Relaxed point defects in B11BeSi2MgLi (Cmc21)

Each is one defect in a periodic cell, named by the atoms that it adds and removes. Nearby atoms may have rearranged, and its site needn't be the most stable one. Unless it was free, the lattice is the bulk crystal's, which may come from another functional.

Li in place of one B atom (B65Be6Li7Mg6Si12, charge +1, atomic moments summing to 0.6 μB), loosely relaxed in r2SCAN:
96
Lattice="6.1393 0 -8.5306 -3.0696 -5.6627 -8.5306 -3.0696 5.6627 -8.5306" pbc="T T T"
Mg -0.074 -0.79 -22.644
Be 0.03 1.008 -20.799
Si 0.013 -1.147 -20.181
B 1.007 2.383 -19.878
Mg 0.007 0.801 -18.36
B 2.085 2.393 -18.408
B -0.096 -1.798 -18.289
Si -3.077 -0.962 -18.065
B -3.061 1.121 -17.504
B 1.44 -1.994 -17.399
B -1.502 -2.006 -17.28
B 1.618 3.706 -17.293
B 1.398 -3.716 -16.872
B -1.63 1.959 -16.751
B 1.637 1.97 -16.734
Be -0.006 -1.039 -16.556
Be 3.07 4.66 -16.53
Si 3.044 -4.561 -15.956
Si -0.003 1.08 -15.938
B 0.008 -3.979 -15.79
B -3.074 1.713 -15.754
B 1.023 -2.438 -15.683
Li -2.944 -0.819 -15.677
Li 3.145 -0.84 -15.659
B 3.068 1.733 -15.7
B -0.975 -2.418 -15.636
B 2.079 3.28 -15.61
B -2.047 -2.358 -14.16
B 2.106 -2.404 -14.183
B 4.071 -2.391 -14.158
B -4.033 -2.345 -14.168
B -0.992 3.281 -14.168
B 0.975 3.278 -14.153
Mg 0.089 -0.855 -14.139
B 3.089 -3.898 -14.038
B -0.006 1.771 -14.033
Si 0.034 -4.684 -13.824
Si -3.057 1.002 -13.821
Si 3.102 1.008 -13.722
B -3.012 -1.055 -13.277
B 3.104 -1.121 -13.221
B 0.004 4.555 -13.23
B -1.55 -3.661 -13.068
B -1.466 1.983 -13.054
B 1.638 -3.706 -13.045
B -4.669 1.96 -13.039
B 1.432 1.974 -13.014
B -1.55 -1.899 -12.554
B 1.665 -1.964 -12.488
B 4.522 -1.967 -12.479
B -4.431 -1.9 -12.487
B -1.444 3.718 -12.499
B 1.423 3.688 -12.481
Be -0.044 1.034 -12.281
Si 0.043 -1.077 -11.67
B -3.636 -3.126 -11.587
B 3.094 -1.739 -11.463
B -2.943 -1.577 -11.526
Li 2.148 0.401 -11.483
B -0.018 3.966 -11.479
Li 0.101 -4.79 -11.41
B 2.102 -3.281 -11.361
B -1.926 -3.214 -11.385
Li -3.089 0.934 -11.408
B -1.013 2.412 -11.369
B 0.902 2.399 -11.33
Li 3.815 2.096 -10.654
B 1.002 -3.272 -9.89
B -0.937 -3.25 -9.906
B 1.92 2.337 -9.852
B -2.1 2.401 -9.878
Mg -3.004 -4.807 -9.821
B 0.026 -1.746 -9.764
Mg -0.167 0.845 -9.807
B -3.069 3.909 -9.751
Si -3.07 -0.966 -9.549
Si 3.079 -0.978 -9.521
B 2.957 1.081 -8.968
B -3.071 1.125 -8.948
B -1.443 -1.953 -8.785
B 1.463 -1.974 -8.768
B -1.62 3.703 -8.755
B -1.438 -3.694 -8.24
B 1.577 1.926 -8.187
B -1.645 1.973 -8.192
Be 0.009 -1.018 -8
Si -0.029 1.074 -7.371
B -0.984 -2.395 -7.106
B 0.997 -2.398 -7.098
Li 3.007 -0.847 -7.148
B -2.076 3.289 -7.071
Mg -0.007 -0.865 -5.573
B 0.025 1.794 -5.489
B -1.398 2.01 -4.482
Be 0.095 1.006 -3.745
Si 0.009 -1.084 -3.123

Mg in place of one Be atom (B66Be5Li6Mg7Si12, charge +2, atomic moments summing to 1.1 μB), loosely relaxed in r2SCAN:
96
Lattice="6.1393 0 -8.5306 -3.0696 -5.6627 -8.5306 -3.0696 5.6627 -8.5306" pbc="T T T"
Mg 0.669 -0.614 -22.683
Be -0.014 0.998 -20.81
Si -0.006 -1.126 -20.267
Li -2.562 0.689 -19.917
B 0.998 2.368 -19.899
B 2.12 2.357 -18.466
B 0.994 -3.287 -18.441
Mg 0.198 0.754 -18.393
B -0.009 -1.779 -18.331
Si -3.086 -0.985 -18.083
B -3.029 1.106 -17.523
B -1.461 -1.987 -17.313
B 1.441 -1.97 -17.322
B 1.753 3.697 -17.34
B 1.412 -3.689 -16.768
B -1.614 1.962 -16.763
B 1.689 1.994 -16.765
Be -0.01 -1.014 -16.554
Si 3.113 -4.351 -15.958
Si 0.03 1.12 -15.966
B -3.044 1.702 -15.752
B 3.114 1.701 -15.751
B -0.007 -3.93 -15.731
Li -2.891 -0.885 -15.686
Li 2.527 -0.654 -15.711
B -0.987 -2.39 -15.626
B 0.963 -2.396 -15.616
B 2.218 3.251 -15.586
B -4.006 -2.432 -14.172
B -2.074 -2.399 -14.156
B 2.06 -2.392 -14.163
B 4.023 -2.438 -14.188
B -0.977 3.271 -14.206
B 1.009 3.278 -14.186
Mg -0.107 -0.774 -14.107
B 0.021 1.77 -14.06
B 3.05 -3.901 -14.008
Si -3.053 0.98 -13.816
Si 3.072 0.995 -13.803
Si -0.005 -4.674 -13.739
B 3.067 -1.139 -13.252
B 0.015 4.525 -13.274
B -3.051 -1.146 -13.229
B -4.69 1.928 -13.051
B -1.427 1.962 -13.072
B 1.469 1.974 -13.059
B -1.611 -3.704 -13.045
B 1.616 -3.689 -13.031
B -4.479 -2.006 -12.48
B -1.613 -1.992 -12.481
B 1.641 -1.964 -12.481
B 4.504 -2.011 -12.503
B -1.411 3.678 -12.543
B 1.441 3.688 -12.507
Be 0.027 1.008 -12.311
Si 0.019 -1.098 -11.681
B -3.056 -1.749 -11.469
B 3.092 -1.739 -11.475
B 0.003 3.921 -11.499
B -2.063 -3.304 -11.353
Li -2.908 0.804 -11.41
Li 3.243 0.834 -11.39
B -0.954 2.382 -11.392
B 0.997 2.376 -11.375
B -4.023 -3.313 -11.335
B 2.116 -3.275 -11.345
B -0.941 -3.282 -9.944
B 1.009 -3.278 -9.901
Mg -0.041 0.811 -9.883
B -2.076 2.372 -9.939
B 2.08 2.373 -9.918
B -3.058 3.849 -9.899
Mg -2.603 -5.174 -9.841
B 0.018 -1.769 -9.784
Si -3.044 -1.007 -9.525
Si 3.1 -1 -9.492
B -3.04 1.103 -8.984
B 3.078 1.11 -8.972
B -1.438 -1.991 -8.805
B 1.454 -1.971 -8.755
B -1.709 3.74 -8.802
B -1.375 -3.7 -8.273
B -1.629 2.018 -8.258
B 1.64 1.952 -8.227
Be -0.056 -1.031 -8.019
Si -0.033 1.138 -7.442
Mg 4.317 -0.401 -7.201
B -0.982 -2.423 -7.105
B 0.97 -2.41 -7.075
B -2.083 3.26 -7.074
Li 1.835 -0.397 -7.03
Mg -0.72 -0.558 -5.612
B 0.034 1.758 -5.507
B -1.418 1.933 -4.51
Be 0.038 0.988 -3.745
Si 0.042 -1.145 -3.267

Mg in place of one Be atom (B66Be5Li6Mg7Si12, charge +4), loosely relaxed in r2SCAN:
96
Lattice="6.1393 0 -8.5306 -3.0696 -5.6627 -8.5306 -3.0696 5.6627 -8.5306" pbc="T T T"
Mg 0.808 -0.558 -22.64
Be -0.021 0.969 -20.785
Si 0.002 -1.137 -20.271
Li -2.799 0.785 -19.904
B 0.998 2.353 -19.898
B 0.981 -3.292 -18.462
B 2.126 2.34 -18.48
Mg 0.161 0.743 -18.394
B -0.015 -1.78 -18.337
Si -3.113 -0.968 -18.072
B -3.02 1.091 -17.52
B 1.824 3.732 -17.351
B -1.461 -2 -17.304
B 1.444 -1.98 -17.332
B 1.389 -3.709 -16.793
B -1.609 1.952 -16.76
B 1.7 2.029 -16.771
Be 0.005 -1.016 -16.552
Si 0.049 1.135 -15.959
Si 3.121 -4.03 -15.914
B 3.102 1.675 -15.754
B -0.013 -3.946 -15.728
Li -2.699 -0.792 -15.686
Li 2.53 -0.652 -15.712
B -3.034 1.691 -15.75
B -0.979 -2.401 -15.62
B 0.966 -2.424 -15.624
B 2.241 3.249 -15.542
B 4.018 -2.489 -14.2
B -3.984 -2.433 -14.174
B -2.065 -2.403 -14.16
B 2.055 -2.435 -14.166
B -0.971 3.268 -14.199
B 1.003 3.284 -14.17
Mg -0.077 -0.775 -14.095
B 0.027 1.77 -14.052
B 3.037 -3.969 -13.962
Si -3.033 0.98 -13.807
Si 3.073 0.982 -13.813
Si -0.009 -4.686 -13.734
B 3.069 -1.168 -13.277
B 0.02 4.526 -13.267
B -3.037 -1.153 -13.231
B -1.606 -3.708 -13.052
B -1.419 1.963 -13.065
B 1.474 1.981 -13.056
B 1.601 -3.714 -13.011
B -4.686 1.896 -13.042
B -4.474 -2.019 -12.479
B -1.606 -1.996 -12.486
B 1.644 -1.986 -12.481
B 4.511 -2.039 -12.513
B -1.397 3.672 -12.54
B 1.443 3.69 -12.495
Be 0.038 1.002 -12.308
Si 0.025 -1.109 -11.688
B -3.048 -1.76 -11.471
B 3.101 -1.757 -11.49
B 0.004 3.926 -11.486
B -2.051 -3.313 -11.364
Li -2.892 0.767 -11.413
Li 3.074 0.867 -11.41
B -0.941 2.379 -11.385
B 0.993 2.38 -11.364
B -4.026 -3.325 -11.35
B 2.113 -3.289 -11.342
B -0.926 -3.286 -9.959
B -2.093 2.352 -9.951
B -3.055 3.848 -9.965
Mg -2.817 -5.078 -9.866
B 1.017 -3.285 -9.899
Mg -0.04 0.805 -9.884
B 2.083 2.37 -9.919
B 0.039 -1.77 -9.786
Si -3.04 -1.013 -9.531
Si 3.119 -0.976 -9.501
B -3.047 1.103 -8.982
B 3.072 1.095 -8.978
B -1.423 -1.996 -8.82
B -1.776 3.734 -8.813
B 1.471 -1.984 -8.745
B -1.351 -3.719 -8.3
B -1.651 2.035 -8.257
B 1.641 1.945 -8.225
Be -0.062 -1.03 -8.02
Si -0.042 1.156 -7.453
B -0.983 -2.453 -7.12
B 0.987 -2.423 -7.068
Mg 4.336 -0.372 -7.103
Li 1.84 -0.394 -7.04
B -2.101 3.242 -7.026
Mg -0.737 -0.556 -5.625
B 0.041 1.757 -5.518
B -1.415 1.928 -4.525
Be 0.041 0.984 -3.77
Si 0.052 -1.138 -3.299

Mg in place of one Be atom (B66Be5Li6Mg7Si12, charge +3, atomic moments summing to 0.6 μB), loosely relaxed in r2SCAN:
96
Lattice="6.1393 0 -8.5306 -3.0696 -5.6627 -8.5306 -3.0696 5.6627 -8.5306" pbc="T T T"
Mg 0.759 -0.585 -22.65
Be -0.016 0.969 -20.78
Si 0.001 -1.141 -20.265
Li -2.776 0.771 -19.907
B 1.007 2.359 -19.896
B 0.989 -3.297 -18.459
B 2.123 2.374 -18.462
Mg 0.179 0.747 -18.388
B -0.005 -1.79 -18.335
Si -3.075 -0.98 -18.092
B -3.01 1.085 -17.526
B -1.449 -1.994 -17.311
B 1.449 -1.982 -17.33
B 1.75 3.731 -17.342
B 1.395 -3.71 -16.789
B -1.605 1.946 -16.765
B 1.691 2.025 -16.762
Be 0.004 -1.024 -16.549
Si 0.047 1.122 -15.957
Si 3.127 -4.038 -15.912
B -3.029 1.682 -15.754
B -0.012 -3.944 -15.73
Li -2.841 -0.876 -15.699
Li 2.446 -0.569 -15.728
B 3.117 1.74 -15.745
B -0.984 -2.404 -15.626
B 0.967 -2.421 -15.622
B 2.213 3.287 -15.576
B 4.021 -2.493 -14.199
B -3.992 -2.437 -14.172
B -2.068 -2.408 -14.157
B 2.057 -2.433 -14.17
B -0.969 3.263 -14.202
B 1.011 3.279 -14.182
Mg -0.14 -0.766 -14.097
B 0.028 1.765 -14.053
B 3.042 -3.971 -13.962
Si -3.034 0.967 -13.812
Si 3.079 0.997 -13.814
Si -0.007 -4.693 -13.742
B 3.069 -1.168 -13.285
B 0.021 4.519 -13.272
B -3.038 -1.157 -13.225
B -1.42 1.959 -13.065
B 1.474 1.971 -13.055
B -1.605 -3.713 -13.049
B 1.604 -3.716 -13.015
B -4.682 1.893 -13.042
B -4.471 -2.018 -12.476
B -1.606 -2 -12.48
B 1.643 -1.986 -12.488
B 4.512 -2.037 -12.51
B -1.403 3.674 -12.541
B 1.447 3.684 -12.506
Be 0.034 1.005 -12.303
Si 0.028 -1.107 -11.693
B -3.047 -1.757 -11.467
B 3.095 -1.754 -11.495
B 0.012 3.925 -11.499
B -2.051 -3.316 -11.359
Li -2.906 0.821 -11.399
Li 3.104 0.845 -11.409
B -0.95 2.385 -11.386
B 1.001 2.375 -11.37
B -4.02 -3.328 -11.343
B 2.11 -3.288 -11.345
B -0.926 -3.292 -9.958
B 1.014 -3.284 -9.903
Mg -0.058 0.813 -9.882
B -2.075 2.388 -9.935
B 2.087 2.366 -9.92
B -3.053 3.874 -9.9
Mg -2.734 -5.119 -9.846
B 0.029 -1.777 -9.789
Si -3.036 -1.005 -9.524
Si 3.097 -0.997 -9.503
B -3.039 1.128 -8.975
B 3.073 1.091 -8.978
B -1.427 -2.002 -8.82
B 1.456 -1.978 -8.752
B -1.695 3.756 -8.803
B -1.346 -3.728 -8.299
B -1.626 2.04 -8.253
B 1.643 1.939 -8.226
Be -0.062 -1.042 -8.016
Si -0.035 1.135 -7.443
Mg 4.349 -0.352 -7.159
B -0.984 -2.458 -7.122
B 0.991 -2.432 -7.076
B -2.068 3.291 -7.066
Li 1.849 -0.414 -7.044
Mg -0.728 -0.563 -5.61
B 0.04 1.751 -5.511
B -1.412 1.924 -4.514
Be 0.043 0.978 -3.757
Si 0.049 -1.149 -3.28

Mg in place of one Be atom (B66Be5Li6Mg7Si12, charge +1, atomic moments summing to 0.5 μB), loosely relaxed in r2SCAN:
96
Lattice="6.1393 0 -8.5306 -3.0696 -5.6627 -8.5306 -3.0696 5.6627 -8.5306" pbc="T T T"
Mg 0.633 -0.633 -22.692
Be -0.008 0.998 -20.809
Si -0.005 -1.127 -20.26
Li -2.482 0.644 -19.923
B 1.004 2.371 -19.897
B 1.001 -3.292 -18.435
Mg 0.256 0.742 -18.391
B 2.106 2.391 -18.445
B 0 -1.791 -18.328
Si -3.054 -1.013 -18.094
B -3.019 1.101 -17.534
B -1.448 -1.987 -17.318
B 1.445 -1.971 -17.316
B 1.697 3.695 -17.319
B 1.416 -3.687 -16.76
B -1.611 1.957 -16.771
B 1.678 1.99 -16.755
Be -0.016 -1.024 -16.549
Si 3.122 -4.332 -15.959
Si 0.021 1.108 -15.959
B -3.037 1.694 -15.758
B -0.004 -3.929 -15.727
Li -3.025 -0.953 -15.708
Li 2.374 -0.525 -15.735
B 3.12 1.768 -15.738
B -0.992 -2.397 -15.628
B 0.962 -2.391 -15.607
B 2.18 3.289 -15.615
B -4.019 -2.441 -14.169
B -2.088 -2.41 -14.155
B 2.063 -2.387 -14.169
B 4.03 -2.439 -14.19
B -0.974 3.27 -14.206
B 1.015 3.273 -14.193
Mg -0.245 -0.741 -14.108
B 0.023 1.767 -14.058
B 3.059 -3.9 -14.011
Si -3.05 0.969 -13.819
Si 3.081 1.002 -13.805
Si -0.008 -4.683 -13.738
B 3.071 -1.138 -13.261
B 0.017 4.518 -13.274
B -3.054 -1.154 -13.226
B -4.686 1.924 -13.052
B -1.426 1.956 -13.07
B 1.471 1.965 -13.057
B -1.615 -3.712 -13.041
B 1.619 -3.69 -13.038
B -4.48 -2.007 -12.477
B -1.618 -2.002 -12.475
B 1.645 -1.967 -12.491
B 4.506 -2.01 -12.502
B -1.416 3.68 -12.539
B 1.444 3.68 -12.512
Be 0.028 1.011 -12.304
Si 0.024 -1.104 -11.697
B -3.06 -1.747 -11.462
B 3.089 -1.74 -11.482
B 0.009 3.917 -11.506
Li 3.248 0.824 -11.387
Li -2.908 0.86 -11.393
B -0.962 2.384 -11.39
B 1.003 2.371 -11.376
B -4.023 -3.314 -11.328
B -2.067 -3.309 -11.346
B 2.118 -3.277 -11.349
B -0.939 -3.285 -9.948
B 1.008 -3.279 -9.91
Mg -0.059 0.818 -9.874
B -2.051 2.405 -9.92
B 2.085 2.367 -9.915
Mg -2.479 -5.237 -9.823
B 0.011 -1.773 -9.791
B -3.059 3.866 -9.838
Si -3.037 -0.997 -9.513
Si 3.082 -1.026 -9.502
B -3.034 1.128 -8.976
B 3.082 1.105 -8.968
B -1.438 -1.995 -8.806
B 1.441 -1.971 -8.766
B -1.658 3.768 -8.793
B -1.365 -3.702 -8.275
B -1.61 2.032 -8.254
B 1.642 1.945 -8.225
Be -0.056 -1.041 -8.019
Si -0.032 1.122 -7.438
Mg 4.336 -0.383 -7.251
B -0.978 -2.428 -7.108
B 0.976 -2.416 -7.083
Li 1.861 -0.397 -7.109
B -2.062 3.313 -7.104
Mg -0.664 -0.592 -5.602
B 0.027 1.747 -5.5
B -1.419 1.929 -4.498
Be 0.035 0.981 -3.727
Si 0.036 -1.156 -3.24

Mg in place of one Si atom (B66Be6Li6Mg7Si11, charge +2), loosely relaxed in r2SCAN:
96
Lattice="6.1393 0 -8.5306 -3.0696 -5.6627 -8.5306 -3.0696 5.6627 -8.5306" pbc="T T T"
Mg 0.992 -0.404 -22.667
B 1.426 1.916 -21.536
Be -0.03 1.006 -20.739
Si -0.023 -1.111 -20.293
Li -2.788 0.746 -19.874
B 0.976 2.401 -19.853
B 0.948 -3.283 -18.499
B -0.005 -1.772 -18.353
Mg 0.122 0.745 -18.384
B 2.078 2.433 -18.423
Si -3.065 -1.01 -18.051
B -3.086 1.081 -17.514
B -1.42 -1.982 -17.307
B 1.46 -1.994 -17.348
B 1.636 3.775 -17.295
B 1.394 -3.672 -16.869
B -1.678 1.944 -16.741
B 1.624 2.042 -16.746
Be 3.18 4.613 -16.592
Be 0.04 -1.031 -16.547
Si -0.01 1.121 -15.954
B 0.018 -3.949 -15.762
B 1.045 -2.447 -15.653
Li 3.091 -0.892 -15.68
Li -2.36 -0.594 -15.708
B -3.139 1.686 -15.743
B 3.06 1.765 -15.736
B -0.94 -2.404 -15.617
B 2.105 3.353 -15.588
Mg 1.674 -5.497 -15.267
B 2.118 -2.495 -14.184
B 3.973 -2.5 -14.177
B -4.01 -2.423 -14.2
B -2.065 -2.394 -14.176
B -1.029 3.293 -14.174
B 0.967 3.324 -14.177
Mg 0.298 -0.757 -14.114
B -0.017 1.799 -14.05
B 3.036 -4.021 -13.944
Si -3.04 1.008 -13.781
Si 3.053 0.998 -13.823
Si -0.071 -4.669 -13.704
B 3.053 -1.166 -13.254
B -3.035 -1.14 -13.253
B -0.027 4.548 -13.243
B 1.433 1.986 -13.059
B -1.649 -3.685 -13.044
B 1.6 -3.732 -12.993
B -1.454 1.99 -13.045
B -4.5 -1.985 -12.516
B -1.632 -1.97 -12.501
B 1.62 -2.01 -12.491
B 4.491 -2.007 -12.488
B -1.459 3.71 -12.495
B 1.41 3.708 -12.502
Be -0.015 1.025 -12.299
Si -0.014 -1.105 -11.703
B -3.076 -1.722 -11.5
B 3.052 -1.73 -11.478
B -0.016 3.941 -11.478
B -4.069 -3.282 -11.396
B -2.097 -3.279 -11.376
Li 2.907 0.827 -11.425
Li -3.078 0.9 -11.389
B -1.001 2.392 -11.373
B 0.956 2.396 -11.369
B 2.087 -3.272 -11.313
B -1.004 -3.292 -9.959
B 0.976 -3.279 -9.885
Mg -0.047 0.817 -9.872
B -2.103 2.394 -9.911
B 2.053 2.395 -9.926
Mg -3.127 -4.776 -9.787
B -0.02 -1.773 -9.79
B -3.057 3.921 -9.793
Si -3.092 -0.96 -9.567
Si 3.046 -0.989 -9.506
B 3.049 1.104 -9.01
B -3.093 1.157 -8.956
B -1.5 -1.984 -8.811
B -1.589 3.686 -8.796
B 1.391 -1.988 -8.75
B -1.396 -3.65 -8.309
B 1.638 1.949 -8.238
B -1.643 1.982 -8.233
Be -0.084 -1.042 -8.008
Si -0.022 1.09 -7.422
Li 2.093 -0.506 -7.183
B -1.075 -2.451 -7.113
B 0.909 -2.418 -7.072
B -2.05 3.287 -7.08
Mg -0.313 -0.795 -5.561
B 0.007 1.758 -5.517
B -1.449 1.951 -4.537
Be -0.008 1.011 -3.757
Si 0 -1.081 -3.16

Mg in place of one Si atom (B66Be6Li6Mg7Si11, charge +4), loosely relaxed in r2SCAN:
96
Lattice="6.1393 0 -8.5306 -3.0696 -5.6627 -8.5306 -3.0696 5.6627 -8.5306" pbc="T T T"
Mg 0.97 -0.434 -22.676
Be -0.023 0.983 -20.806
Si -0.003 -1.141 -20.301
B 1.008 2.379 -19.876
B 0.998 -3.297 -18.476
Mg -0.021 0.757 -18.393
B 2.1 2.411 -18.427
B 0.023 -1.774 -18.34
Si -3.037 -1.013 -18.068
B -3.065 1.064 -17.509
B -1.4 -1.988 -17.306
B 1.48 -1.986 -17.323
B 1.659 3.74 -17.288
B 1.366 -3.642 -16.807
B -1.653 1.942 -16.753
B 1.648 2.003 -16.752
Be 3.201 4.621 -16.584
Be 0.045 -1.015 -16.545
Si 0.01 1.116 -15.948
B 0.023 -3.949 -15.739
Li 3.019 -0.799 -15.677
Li -2.491 -0.686 -15.709
B -3.1 1.679 -15.738
B 3.09 1.751 -15.725
B -0.933 -2.4 -15.613
B 1.034 -2.408 -15.629
B 2.135 3.298 -15.587
B -3.983 -2.423 -14.189
B -2.051 -2.394 -14.166
B 2.098 -2.382 -14.18
B 4.015 -2.404 -14.18
B -1.01 3.299 -14.185
B 0.98 3.302 -14.175
Mg 0.121 -0.768 -14.099
B -0.005 1.793 -14.049
B 3.047 -3.798 -13.863
Si -3.009 1 -13.796
Si 3.083 1.013 -13.798
Si -0.036 -4.66 -13.728
B 0.004 4.55 -13.253
B -3.022 -1.137 -13.244
B 3.075 -1.105 -13.237
B 1.45 1.983 -13.057
B -1.624 -3.685 -13.033
B 1.587 -3.69 -13.039
B -4.665 1.94 -13.045
B -1.439 1.997 -13.042
B -4.472 -1.989 -12.508
B -1.615 -1.966 -12.493
B 1.631 -1.957 -12.485
B 4.508 -1.968 -12.484
B -1.437 3.722 -12.506
B 1.43 3.699 -12.508
Be 0 1.031 -12.292
Si -0.009 -1.096 -11.687
B -3.055 -1.717 -11.488
B 3.073 -1.748 -11.482
B 0.007 3.948 -11.488
Li -0.23 -4.915 -11.359
B -4.038 -3.281 -11.383
B -2.086 -3.28 -11.364
Li 2.846 0.8 -11.421
Li -3.003 0.891 -11.385
B -0.984 2.407 -11.376
B 0.975 2.4 -11.369
B 2.069 -3.287 -11.349
B -1.006 -3.31 -9.938
B 0.975 -3.303 -9.905
Mg -0.048 0.835 -9.868
B -2.079 2.397 -9.91
B 2.071 2.391 -9.92
Mg -3.121 -4.799 -9.79
B -0.02 -1.799 -9.791
B -3.036 3.922 -9.787
Si -3.074 -0.964 -9.554
Si 3.056 -1.029 -9.495
B -3.064 1.149 -8.952
B 3.059 1.088 -8.997
B -1.504 -2.01 -8.794
B 1.39 -2.003 -8.758
B -1.559 3.685 -8.794
B -1.347 -3.659 -8.272
B -1.623 1.987 -8.236
B 1.647 1.952 -8.232
Be -0.093 -1.044 -8.022
Si -0.022 1.102 -7.419
Li 1.93 -0.392 -7.292
B -1.046 -2.438 -7.103
B 0.933 -2.414 -7.078
B -2.013 3.288 -7.073
Mg 4.418 -0.215 -6.891
Mg -0.261 -0.784 -5.561
B 0.033 1.754 -5.509
B -1.427 1.951 -4.525
Be 0.015 1.009 -3.751
Si 0.024 -1.08 -3.146

Mg in place of one Si atom (B66Be6Li6Mg7Si11, charge -2), loosely relaxed in r2SCAN:
96
Lattice="6.1393 0 -8.5306 -3.0696 -5.6627 -8.5306 -3.0696 5.6627 -8.5306" pbc="T T T"
Mg -0.01 -0.783 -22.673
B 1.627 -1.968 -21.019
Be -0.006 1.034 -20.846
Si 0.005 -1.054 -20.225
B 0.981 2.422 -19.939
B 0.943 -3.173 -18.428
Mg -0.002 0.9 -18.386
B 2.071 2.398 -18.43
B -0.008 -1.662 -18.296
Si -3.09 -0.951 -18.075
B -3.093 1.109 -17.52
B -1.464 -1.883 -17.302
B 1.448 -1.895 -17.309
B 1.684 3.679 -17.275
B 1.413 -3.628 -16.763
B 1.66 1.963 -16.756
B -1.657 1.942 -16.744
Be 3.109 4.628 -16.563
Be -0.001 -0.969 -16.528
Si 3.067 -4.573 -16.032
Si 0.008 1.099 -15.927
B -0.012 -3.893 -15.758
Li -3.039 -0.879 -15.668
Li 3.19 -0.861 -15.681
B -3.093 1.678 -15.743
B 3.092 1.708 -15.741
B 0.989 -2.358 -15.639
B -0.995 -2.341 -15.614
B 2.137 3.259 -15.627
B -4.053 -2.393 -14.161
B 2.072 -2.412 -14.226
B 4.048 -2.435 -14.229
B -1.01 3.261 -14.154
B 1.01 3.279 -14.159
B 3.051 -3.928 -14.092
B -2.083 -2.385 -14.142
Mg 0.047 -0.786 -14.111
B 0.01 1.773 -14.028
Si -0.012 -4.686 -13.829
Si -3.067 0.958 -13.8
Si 3.082 0.965 -13.825
B 3.08 -1.154 -13.329
B 0 4.538 -13.251
B -3.069 -1.128 -13.221
B 1.611 -3.712 -13.089
B -4.695 1.937 -13.095
B -1.629 -3.713 -13.026
B -1.437 1.95 -13.027
B 1.464 1.965 -13.05
B 1.635 -1.982 -12.57
B 4.52 -2 -12.584
B -1.64 -1.975 -12.475
B -1.422 3.688 -12.486
B 1.444 3.706 -12.492
Be 0.025 1.013 -12.259
B 3.088 -1.664 -11.653
Si 0.019 -1.118 -11.686
B -3.069 -1.724 -11.472
B 0.002 3.955 -11.484
Li -0.091 -4.757 -11.403
B 2.103 -3.235 -11.406
Li -2.96 0.888 -11.382
Li 3.004 0.977 -11.427
B 0.994 2.418 -11.352
B -4.062 -3.266 -11.349
B -2.097 -3.293 -11.327
B -0.952 2.37 -11.335
B -1.023 -3.297 -9.906
B 1.004 -3.264 -9.886
B -2.026 2.354 -9.89
B 2.091 2.498 -9.893
B 0.001 -1.809 -9.764
Mg 5.316 0.468 -9.842
Mg 0.517 0.635 -9.829
B -3.044 3.835 -9.785
Mg 3.01 -0.987 -9.634
Si -3.057 -0.966 -9.538
B -3.039 1.111 -8.976
B 3.049 1.244 -8.99
B -1.462 -1.989 -8.792
B -1.594 3.677 -8.788
B 1.381 -2.022 -8.698
B -1.441 -3.716 -8.246
B -1.614 1.956 -8.221
B 1.634 2.044 -8.218
Be -0.025 -1.042 -8.005
Si 0.001 1.096 -7.432
Li 3.166 -0.945 -7.241
B -1.004 -2.417 -7.105
B 0.935 -2.436 -7.071
B -2.056 3.27 -7.089
Mg 0.022 -0.81 -5.594
B 0.004 1.758 -5.497
B -1.451 1.958 -4.519
Be -0.015 1.004 -3.714
Si -0.004 -1.134 -3.168
